Relaxed crystal structures

CaCO3 (R-3c), relaxed in r2SCAN+rVV10:
{"group": "R-3c", "cell": {"a": 4.994, "c": 16.804}, "sites": [["Ca", "6b", 0, 0, 0], ["C", "6a", 0, 0, 0.25], ["O", "18e", 0.2576, 0, 0.25]]}

CaMg(CO3)2 (R-3), relaxed in r2SCAN+rVV10:
{"group": "R-3", "cell": {"a": 4.8, "c": 15.807}, "sites": [["Ca", "3a", 0, 0, 0], ["Mg", "3b", 0, 0, 0.5], ["C", "6c", 0, 0, 0.2428], ["O", "18f", 0.2487, -0.0345, 0.2438]]}

Ca2MgWO6 (P21/c), relaxed in r2SCAN+rVV10:
{"group": "P2_1/n", "cell": {"a": 5.385, "b": 5.539, "c": 7.678, "beta": 90.16}, "sites": [["Ca", "4e", 0.9884, 0.0511, 0.252], ["Mg", "2b", 0.5, 0, 0], ["W", "2c", 0.5, 0, 0.5], ["O", "4e", 0.089, 0.4726, 0.2409], ["O", "4e", 0.7128, 0.3047, 0.0438], ["O", "4e", 0.192, 0.2154, 0.951]]}

Ca2MgO2Cl2 (I4/mmm), relaxed in r2SCAN+rVV10:
{"group": "I4/mmm", "cell": {"a": 3.939, "c": 14.41}, "sites": [["Mg", "2a", 0, 0, 0], ["O", "4c", 0, 0.5, 0], ["Ca", "4e", 0, 0, 0.3965], ["Cl", "4e", 0, 0, 0.1815]]}

Ca2ZnO2Cl2 (I4/mmm), relaxed in r2SCAN+rVV10:
{"group": "I4/mmm", "cell": {"a": 3.945, "c": 14.48}, "sites": [["Zn", "2a", 0, 0, 0], ["O", "4c", 0, 0.5, 0], ["Ca", "4e", 0, 0, 0.3956], ["Cl", "4e", 0, 0, 0.1833]]}

Ca2MgO2Br2 (I4/mmm), relaxed in r2SCAN+rVV10:
{"group": "I4/mmm", "cell": {"a": 3.944, "c": 16.489}, "sites": [["Mg", "2a", 0, 0, 0], ["O", "4c", 0, 0.5, 0], ["Ca", "4e", 0, 0, 0.41], ["Br", "4e", 0, 0, 0.1716]]}

Ca2MgO2Br2 (I4/mmm), relaxed in r2SCAN:
{"group": "I4/mmm", "cell": {"a": 3.95, "c": 17.181}, "sites": [["Mg", "2a", 0, 0, 0], ["O", "4c", 0, 0.5, 0], ["Ca", "4e", 0, 0, 0.4135], ["Br", "4e", 0, 0, 0.1663]]}

Ca2MgH2O2 (I4/mmm), relaxed in r2SCAN+rVV10:
{"group": "I4/mmm", "cell": {"a": 3.929, "c": 11.559}, "sites": [["Mg", "2a", 0, 0, 0], ["O", "4c", 0, 0.5, 0], ["Ca", "4e", 0, 0, 0.3686], ["H", "4d", 0, 0.5, 0.25]]}

Ca2MgH2O2 (I4/mmm), relaxed in r2SCAN+rVV10:
{"group": "I4/mmm", "cell": {"a": 3.902, "c": 11.849}, "sites": [["Mg", "2a", 0, 0, 0], ["O", "4c", 0, 0.5, 0], ["Ca", "4e", 0, 0, 0.3779], ["H", "4e", 0, 0, 0.1842]]}

Ca2ZnO2Br2 (I4/mmm), relaxed in r2SCAN+rVV10:
{"group": "I4/mmm", "cell": {"a": 3.948, "c": 16.517}, "sites": [["Zn", "2a", 0, 0, 0], ["O", "4c", 0, 0.5, 0], ["Ca", "4e", 0, 0, 0.409], ["Br", "4e", 0, 0, 0.173]]}

Ca2MgO2Br2 (P21/m), relaxed in r2SCAN+rVV10:
{"group": "P2_1/m", "cell": {"a": 8.902, "b": 5.535, "c": 6.445, "beta": 96.72}, "sites": [["Mg", "2e", 0.0127, 0.25, 0.9288], ["O", "4f", 0.1492, 0.0031, 0.0804], ["Ca", "2e", 0.2027, 0.25, 0.3396], ["Ca", "2e", 0.6997, 0.25, 0.0399], ["Br", "2e", -0.1262, 0.25, 0.4476], ["Br", "2e", 0.4297, 0.25, 0.7409]]}

Ca2MgO2Br2 (P3m1), relaxed in r2SCAN+rVV10:
{"group": "P3m1", "cell": {"a": 3.626, "c": 12.085}, "sites": [["Br", "1a", 0, 0, 0], ["Ca", "1b", "1/3", "2/3", 0.146], ["O", "1c", "2/3", "1/3", 0.2651], ["Mg", "1a", 0, 0, 0.3485], ["O", "1a", 0, 0, 0.4996], ["Ca", "1b", "1/3", "2/3", 0.5892], ["Br", "1c", "2/3", "1/3", 0.7474]]}
